Relaxed crystal structures

Ni3Sn4 (C2/m), relaxed in PBE:
{"group": "C2/m", "cell": {"a": 12.306, "b": 4.099, "c": 5.273, "beta": 105.06}, "sites": [["Ni", "2a", 0, 0, 0], ["Ni", "4i", 0.216, 0, 0.3362], ["Sn", "4i", 0.1716, 0, 0.8121], ["Sn", "4i", 0.4277, 0, 0.6875]]}

LuNiSn (Pnma), relaxed in PBE:
{"group": "Pnma", "cell": {"a": 6.974, "b": 4.41, "c": 7.662}, "sites": [["Lu", "4c", 1.0125, 0.25, 0.6996], ["Ni", "4c", 0.2925, 0.25, 0.4124], ["Sn", "4c", 0.1876, 0.25, 0.0856]]}

HfNiSn (P-62c), relaxed in PBE:
{"group": "P-62c", "cell": {"a": 7.096, "c": 7.342}, "sites": [["Hf", "6h", 0.6168, 0.0202, 0.25], ["Sn", "6g", 0.2691, 0, 0], ["Ni", "2b", 0, 0, 0.25], ["Ni", "4f", "1/3", "2/3", 0.0504]]}

LuNiSn (P-62m), relaxed in PBE:
{"group": "P-62m", "cell": {"a": 7.273, "c": 3.798}, "sites": [["Lu", "3g", 0.5957, 0, 0.5], ["Sn", "3f", 0.2608, 0, 0], ["Ni", "1b", 0, 0, 0.5], ["Ni", "2c", "1/3", "2/3", 0]]}

Ni3Sn2 (Pnma), relaxed in PBE:
{"group": "Pnma", "cell": {"a": 7.17, "b": 5.225, "c": 8.203}, "sites": [["Ni", "8d", 0.2349, 0.0043, 0.1243], ["Ni", "4c", 0.9078, 0.25, 0.1275], ["Sn", "4c", 0.5599, 0.25, 0.0953], ["Sn", "4c", 0.097, 0.25, 0.8587]]}

TaNiSn (F-43m), relaxed in PBE:
{"group": "F-43m", "cell": {"a": 6.004}, "sites": [["Ta", "4a", 0, 0, 0], ["Sn", "4b", 0.5, 0.5, 0.5], ["Ni", "4c", 0.25, 0.25, 0.25]]}

Hf4Ni7Sn6 (Im-3m), relaxed in PBE:
{"group": "Im-3m", "cell": {"a": 8.357}, "sites": [["Hf", "8c", 0.25, 0.25, 0.25], ["Ni", "12d", 0.25, 0, 0.5], ["Ni", "2a", 0, 0, 0], ["Sn", "12e", 0.3113, 0, 0]]}

Hf3Ni2Sn3 (Amm2), relaxed in PBE:
{"group": "Amm2", "cell": {"a": 4.292, "b": 4.294, "c": 17.344}, "sites": [["Hf", "2a", 0, 0, 0], ["Sn", "2b", 0.5, 0, 0.5028], ["Sn", "2a", 0, 0, 0.177], ["Sn", "2a", 0, 0, 0.8212], ["Hf", "2b", 0.5, 0, 0.6856], ["Hf", "2b", 0.5, 0, 0.3254], ["Ni", "2b", 0.5, 0, 0.0885], ["Ni", "2a", 0, 0, 0.4132]]}

HfNi3Sn2 (P-3m1), relaxed in PBE:
{"group": "P-3m1", "cell": {"a": 4.385, "c": 5.734}, "sites": [["Hf", "1a", 0, 0, 0], ["Ni", "1b", 0, 0, 0.5], ["Ni", "2d", "1/3", "2/3", 0.2227], ["Sn", "2d", "1/3", "2/3", 0.7037]]}

Hf7Ni6Sn7 (Amm2), relaxed in PBE:
{"group": "Amm2", "cell": {"a": 4.315, "b": 4.316, "c": 41.808}, "sites": [["Hf", "2a", 0, 0, 0], ["Sn", "2b", 0.5, 0, 0.5001], ["Sn", "2a", 0, 0, 0.0733], ["Sn", "2a", 0, 0, 0.9267], ["Hf", "2b", 0.5, 0, 0.5736], ["Hf", "2b", 0.5, 0, 0.4267], ["Hf", "2a", 0, 0, 0.1464], ["Hf", "2a", 0, 0, 0.8532], ["Sn", "2b", 0.5, 0, 0.6471], ["Sn", "2b", 0.5, 0, 0.3535], ["Sn", "2a", 0, 0, 0.2195], ["Sn", "2a", 0, 0, 0.7789], ["Hf", "2b", 0.5, 0, 0.7226], ["Hf", "2b", 0.5, 0, 0.2803], ["Ni", "2b", 0.5, 0, 0.0368], ["Ni", "2a", 0, 0, 0.6101], ["Ni", "2b", 0.5, 0, 0.1828], ["Ni", "2a", 0, 0, 0.4634], ["Ni", "2b", 0.5, 0, 0.89], ["Ni", "2a", 0, 0, 0.3168]]}

Hf3Ni2Sn3 (Cmcm), relaxed in PBE:
{"group": "Cmcm", "cell": {"a": 4.149, "b": 10.324, "c": 14.306}, "sites": [["Hf", "8f", 0, 0.4357, 0.1145], ["Hf", "4c", 0, 0.1532, 0.25], ["Ni", "8f", 0, 0.7157, 0.1142], ["Sn", "8f", 0, 0.1338, 0.0368], ["Sn", "4c", 0, 0.8712, 0.25]]}
